Relaxed structures: AgMg(110) on W-ended WC(0001) (tungsten carbide structure)

The metal film is strained to fit the substrate, and the learned potential PET-MAD placed it. DFT then relaxed the substrate's upper half and the film's two nearest planes, with the rest of the film rigid.

The strained film alone (20 Ag and 20 Mg atoms), relaxed in r2SCAN+rVV10:
40
Lattice="5.8134 5.0345 0 -8.7201 5.0345 0 0 0 27.4951" pbc="T T F"
Mg 3.082 3.454 14.506
Mg -0.014 8.377 14.496
Mg -2.716 3.135 14.629
Ag -4.408 5.73 14.556
Mg -7.308 5.932 14.555
Mg -1.459 5.793 14.754
Ag 1.518 5.945 14.819
Ag -2.83 8.232 14.798
Ag -1.272 0.767 14.899
Ag 0.152 3.446 14.9
Mg 0.013 2.121 17.247
Ag -1.961 4.206 17.185
Ag -6.562 5.183 17.193
Mg -3.955 6.259 17.17
Ag -1.353 7.319 17.171
Mg -3.48 9.267 17.235
Mg -4.545 3.205 17.258
Ag 2.591 3.151 17.254
Mg 0.584 5.192 17.26
Ag 3.162 6.213 17.279
Ag -0.161 0.664 19.622
Mg -2.196 2.678 19.621
Ag 0.42 3.685 19.622
Ag -4.23 4.691 19.622
Mg 3.036 4.691 19.621
Mg -1.614 5.698 19.621
Mg -6.265 6.705 19.621
Ag 1.001 6.705 19.622
Ag -3.649 7.712 19.622
Mg -1.033 8.719 19.621
Mg 0.129 2.174 21.946
Mg -4.521 3.181 21.946
Ag 2.745 3.181 21.946
Ag -1.905 4.188 21.946
Ag -6.556 5.195 21.946
Mg 0.711 5.195 21.946
Mg -3.94 6.202 21.946
Ag 3.327 6.202 21.946
Ag -1.324 7.209 21.946
Mg -3.358 9.223 21.946

The substrate's slab alone (30 C and 30 W atoms), relaxed in r2SCAN+rVV10:
60
Lattice="5.8134 5.0345 0 -8.7201 5.0345 0 0 0 27.4951" pbc="T T F"
C -2.913 3.357 5.5
C -0.007 3.357 5.5
C 2.9 3.357 5.5
C -7.273 5.874 5.5
C -4.367 5.874 5.5
C -1.46 5.874 5.5
C 1.447 5.874 5.5
C 4.353 5.874 5.5
C -2.913 8.392 5.5
C -0.007 8.392 5.5
W -0.003 0.001 6.59
W -4.363 2.518 6.59
W -1.457 2.518 6.59
W 1.45 2.518 6.59
W -5.817 5.036 6.59
W -2.91 5.036 6.59
W -0.003 5.036 6.59
W 2.903 5.036 6.59
W -4.363 7.553 6.59
W -1.457 7.553 6.59
C -1.453 0.839 8.089
C -5.813 3.356 8.089
C -2.907 3.356 8.089
C 0 3.356 8.089
C 2.907 3.356 8.089
C -7.267 5.874 8.089
C -4.36 5.874 8.089
C -1.453 5.874 8.089
C 1.453 5.874 8.089
C -2.907 8.391 8.089
W -1.455 2.517 9.461
W 1.452 2.517 9.461
W -5.815 5.034 9.461
W -2.908 5.034 9.461
W -0.002 5.034 9.461
W 2.905 5.034 9.461
W 5.812 5.034 9.461
W -4.362 7.551 9.461
W -1.455 7.551 9.461
W 1.452 7.551 9.461
C -2.908 3.356 10.905
C -0.001 3.356 10.905
C 2.905 3.356 10.905
C -7.268 5.873 10.905
C -4.361 5.873 10.905
C -1.454 5.873 10.905
C 1.452 5.873 10.905
C 4.359 5.873 10.905
C -2.908 8.39 10.905
C -0.001 8.39 10.905
W -1.456 2.517 12.26
W 1.451 2.517 12.26
W -5.816 5.034 12.26
W -2.909 5.034 12.26
W -0.002 5.034 12.26
W 2.904 5.034 12.26
W 5.811 5.034 12.26
W -4.362 7.551 12.26
W -1.456 7.551 12.26
W 1.451 7.551 12.26

The strained film alone (20 Ag and 20 Mg atoms), relaxed in r2SCAN+rVV10:
40
Lattice="5.8134 5.0345 0 -8.7201 5.0345 0 0 0 27.4951" pbc="T T F"
Mg -2.686 2.516 14.326
Mg 2.546 4.53 14.326
Mg -2.105 5.537 14.326
Mg -6.756 6.544 14.326
Mg -1.524 8.557 14.326
Ag -0.651 0.501 14.522
Ag -0.07 3.522 14.522
Ag -4.721 4.529 14.522
Ag 0.511 6.543 14.522
Ag -4.139 7.55 14.522
Ag 2.264 3.016 16.766
Ag -2.386 4.023 16.766
Ag -7.037 5.03 16.766
Ag 2.846 6.037 16.766
Ag -1.805 7.044 16.766
Mg -0.351 2.009 16.862
Mg -5.001 3.016 16.862
Mg 0.231 5.03 16.862
Mg -4.42 6.037 16.862
Mg -3.839 9.057 16.862
Ag -0.64 0.499 19.239
Mg -2.675 2.513 19.239
Ag -0.059 3.519 19.239
Ag -4.71 4.526 19.239
Mg 2.557 4.526 19.239
Mg -2.094 5.533 19.239
Mg -6.744 6.54 19.239
Ag 0.522 6.54 19.239
Ag -4.128 7.547 19.239
Mg -1.512 8.554 19.239
Mg -0.35 2.009 21.564
Mg -5 3.016 21.564
Ag 2.266 3.016 21.564
Ag -2.384 4.023 21.564
Ag -7.035 5.03 21.564
Mg 0.232 5.03 21.564
Mg -4.419 6.037 21.564
Ag 2.848 6.037 21.564
Ag -1.803 7.044 21.564
Mg -3.838 9.057 21.564
